Relaxed structures from a DFT study of TiN (Fm-3m); under a constant hydrostatic pressure of 8 GPa, in shear on (110) along [1-10]

They can include metastable forms, forms that only their symmetry keeps from distorting, and reference structures, such as a clean host or a free molecule. Many lattices were held, and may come from another functional.

The crystal (TiN), relaxed in r2SCAN with the lattice free, under a hydrostatic pressure of 8 GPa:
{"group": "Fm-3m", "cell": {"a": 4.196}, "sites": [["N", "4b", 0, 0, 0.5], ["Ti", "4a", 0, 0, 0]]}

The crystal (TiN), relaxed in r2SCAN with its shear strain held at 1.4% and its other strains free, under a hydrostatic pressure of 8 GPa:
{"group": "Fmmm", "cell": {"a": 4.167, "b": 4.195, "c": 4.226}, "sites": [["N", "4b", 0, 0, 0.5], ["Ti", "4a", 0, 0, 0]]}

The crystal (TiN), relaxed in r2SCAN with its shear strain held at 3.5% and its other strains free, under a hydrostatic pressure of 8 GPa:
{"group": "C2/m", "cell": {"a": 4.127, "b": 4.195, "c": 2.968, "beta": 133.94}, "sites": [["N", "2b", 0, 0.5, 0], ["Ti", "2a", 0, 0, 0]]}

The crystal (TiN), relaxed in r2SCAN with its shear strain held at 7% and its other strains free, under a hydrostatic pressure of 8 GPa:
{"group": "C2/m", "cell": {"a": 4.069, "b": 4.193, "c": 2.971, "beta": 132.79}, "sites": [["N", "2b", 0, 0.5, 0], ["Ti", "2a", 0, 0, 0]]}

The crystal (TiN), relaxed in r2SCAN with its shear strain held at 10.5% and its other strains free, under a hydrostatic pressure of 8 GPa:
{"group": "C2/m", "cell": {"a": 4.021, "b": 4.189, "c": 2.976, "beta": 131.5}, "sites": [["N", "2b", 0, 0.5, 0], ["Ti", "2a", 0, 0, 0]]}

The crystal (TiN), relaxed in r2SCAN with its shear strain held at 14% and its other strains free, under a hydrostatic pressure of 8 GPa:
{"group": "C2/m", "cell": {"a": 3.985, "b": 4.181, "c": 2.98, "beta": 130.05}, "sites": [["N", "2b", 0, 0.5, 0], ["Ti", "2a", 0, 0, 0]]}

The crystal (TiN), relaxed in r2SCAN with its shear strain held at 17.5% and its other strains free, under a hydrostatic pressure of 8 GPa:
{"group": "C2/m", "cell": {"a": 3.959, "b": 4.169, "c": 2.983, "beta": 128.48}, "sites": [["N", "2b", 0, 0.5, 0], ["Ti", "2a", 0, 0, 0]]}

The crystal (TiN), relaxed in r2SCAN with its shear strain held at 24.5% and its other strains free, under a hydrostatic pressure of 8 GPa:
{"group": "C2/m", "cell": {"a": 3.935, "b": 4.135, "c": 2.993, "beta": 125.16}, "sites": [["N", "2b", 0, 0.5, 0], ["Ti", "2a", 0, 0, 0]]}

The crystal (TiN), relaxed in r2SCAN with its shear strain held at 28% and its other strains free, under a hydrostatic pressure of 8 GPa:
{"group": "C2/m", "cell": {"a": 3.932, "b": 4.118, "c": 2.996, "beta": 123.41}, "sites": [["N", "2b", 0, 0.5, 0], ["Ti", "2a", 0, 0, 0]]}

The crystal (TiN), relaxed in r2SCAN with its shear strain held at 21% and its other strains free, under a hydrostatic pressure of 8 GPa:
{"group": "C2/m", "cell": {"a": 3.944, "b": 4.153, "c": 2.988, "beta": 126.84}, "sites": [["N", "2b", 0, 0.5, 0], ["Ti", "2a", 0, 0, 0]]}

The crystal (TiN), relaxed in PBEsol with the lattice free, under a hydrostatic pressure of 8 GPa:
{"group": "Fm-3m", "cell": {"a": 4.168}, "sites": [["N", "4b", 0, 0, 0.5], ["Ti", "4a", 0, 0, 0]]}

The crystal (TiN), relaxed in PBEsol with its shear strain held at 1.4% and its other strains free, under a hydrostatic pressure of 8 GPa:
{"group": "Fmmm", "cell": {"a": 4.14, "b": 4.169, "c": 4.199}, "sites": [["N", "4b", 0, 0, 0.5], ["Ti", "4a", 0, 0, 0]]}

The crystal (TiN), relaxed in PBEsol with its shear strain held at 3.5% and its other strains free, under a hydrostatic pressure of 8 GPa:
{"group": "C2/m", "cell": {"a": 4.1, "b": 4.168, "c": 2.948, "beta": 133.94}, "sites": [["N", "2b", 0, 0.5, 0], ["Ti", "2a", 0, 0, 0]]}

The crystal (TiN), relaxed in PBEsol with its shear strain held at 7% and its other strains free, under a hydrostatic pressure of 8 GPa:
{"group": "C2/m", "cell": {"a": 4.043, "b": 4.167, "c": 2.951, "beta": 132.76}, "sites": [["N", "2b", 0, 0.5, 0], ["Ti", "2a", 0, 0, 0]]}

The crystal (TiN), relaxed in PBEsol with its shear strain held at 10.5% and its other strains free, under a hydrostatic pressure of 8 GPa:
{"group": "C2/m", "cell": {"a": 3.996, "b": 4.162, "c": 2.954, "beta": 131.44}, "sites": [["N", "2b", 0, 0.5, 0], ["Ti", "2a", 0, 0, 0]]}

The crystal (TiN), relaxed in PBEsol with its shear strain held at 14% and its other strains free, under a hydrostatic pressure of 8 GPa:
{"group": "C2/m", "cell": {"a": 3.961, "b": 4.155, "c": 2.957, "beta": 129.96}, "sites": [["N", "2b", 0, 0.5, 0], ["Ti", "2a", 0, 0, 0]]}

The crystal (TiN), relaxed in PBEsol with its shear strain held at 17.5% and its other strains free, under a hydrostatic pressure of 8 GPa:
{"group": "C2/m", "cell": {"a": 3.936, "b": 4.142, "c": 2.958, "beta": 128.34}, "sites": [["N", "2b", 0, 0.5, 0], ["Ti", "2a", 0, 0, 0]]}

The crystal (TiN), relaxed in PBEsol with its shear strain held at 24.5% and its other strains free, under a hydrostatic pressure of 8 GPa:
{"group": "C2/m", "cell": {"a": 3.914, "b": 4.11, "c": 2.965, "beta": 124.97}, "sites": [["N", "2b", 0, 0.5, 0], ["Ti", "2a", 0, 0, 0]]}

The crystal (TiN), relaxed in PBEsol with its shear strain held at 28% and its other strains free, under a hydrostatic pressure of 8 GPa:
{"group": "C2/m", "cell": {"a": 3.912, "b": 4.093, "c": 2.966, "beta": 123.18}, "sites": [["N", "2b", 0, 0.5, 0], ["Ti", "2a", 0, 0, 0]]}

The crystal (TiN), relaxed in PBEsol with its shear strain held at 21% and its other strains free, under a hydrostatic pressure of 8 GPa:
{"group": "C2/m", "cell": {"a": 3.921, "b": 4.126, "c": 2.962, "beta": 126.68}, "sites": [["N", "2b", 0, 0.5, 0], ["Ti", "2a", 0, 0, 0]]}

The crystal (TiN), relaxed in RPBE with the lattice free, under a hydrostatic pressure of 8 GPa:
{"group": "Fm-3m", "cell": {"a": 4.232}, "sites": [["N", "4b", 0, 0, 0.5], ["Ti", "4a", 0, 0, 0]]}

The crystal (TiN), relaxed in RPBE with its shear strain held at 1.4% and its other strains free, under a hydrostatic pressure of 8 GPa:
{"group": "C2/m", "cell": {"a": 4.203, "b": 4.232, "c": 2.992, "beta": 134.59}, "sites": [["N", "2b", 0, 0.5, 0], ["Ti", "2a", 0, 0, 0]]}

The crystal (TiN), relaxed in RPBE with its shear strain held at 3.5% and its other strains free, under a hydrostatic pressure of 8 GPa:
{"group": "C2/m", "cell": {"a": 4.163, "b": 4.231, "c": 2.994, "beta": 133.95}, "sites": [["N", "2b", 0, 0.5, 0], ["Ti", "2a", 0, 0, 0]]}

The crystal (TiN), relaxed in RPBE with its shear strain held at 7% and its other strains free, under a hydrostatic pressure of 8 GPa:
{"group": "C2/m", "cell": {"a": 4.104, "b": 4.23, "c": 2.998, "beta": 132.79}, "sites": [["N", "2b", 0, 0.5, 0], ["Ti", "2a", 0, 0, 0]]}

The crystal (TiN), relaxed in RPBE with its shear strain held at 10.5% and its other strains free, under a hydrostatic pressure of 8 GPa:
{"group": "C2/m", "cell": {"a": 4.057, "b": 4.225, "c": 3.002, "beta": 131.49}, "sites": [["N", "2b", 0, 0.5, 0], ["Ti", "2a", 0, 0, 0]]}

The crystal (TiN), relaxed in RPBE with its shear strain held at 14% and its other strains free, under a hydrostatic pressure of 8 GPa:
{"group": "C2/m", "cell": {"a": 4.022, "b": 4.217, "c": 3.009, "beta": 130.09}, "sites": [["N", "2b", 0, 0.5, 0], ["Ti", "2a", 0, 0, 0]]}

The crystal (TiN), relaxed in RPBE with its shear strain held at 17.5% and its other strains free, under a hydrostatic pressure of 8 GPa:
{"group": "C2/m", "cell": {"a": 3.997, "b": 4.202, "c": 3.014, "beta": 128.54}, "sites": [["N", "2b", 0, 0.5, 0], ["Ti", "2a", 0, 0, 0]]}

The crystal (TiN), relaxed in RPBE with its shear strain held at 24.5% and its other strains free, under a hydrostatic pressure of 8 GPa:
{"group": "C2/m", "cell": {"a": 3.973, "b": 4.166, "c": 3.031, "beta": 125.33}, "sites": [["N", "2b", 0, 0.5, 0], ["Ti", "2a", 0, 0, 0]]}

The crystal (TiN), relaxed in RPBE with its shear strain held at 28% and its other strains free, under a hydrostatic pressure of 8 GPa:
{"group": "C2/m", "cell": {"a": 3.97, "b": 4.149, "c": 3.037, "beta": 123.64}, "sites": [["N", "2b", 0, 0.5, 0], ["Ti", "2a", 0, 0, 0]]}

The crystal (TiN), relaxed in RPBE with its shear strain held at 21% and its other strains free, under a hydrostatic pressure of 8 GPa:
{"group": "C2/m", "cell": {"a": 3.981, "b": 4.184, "c": 3.023, "beta": 126.97}, "sites": [["N", "2b", 0, 0.5, 0], ["Ti", "2a", 0, 0, 0]]}
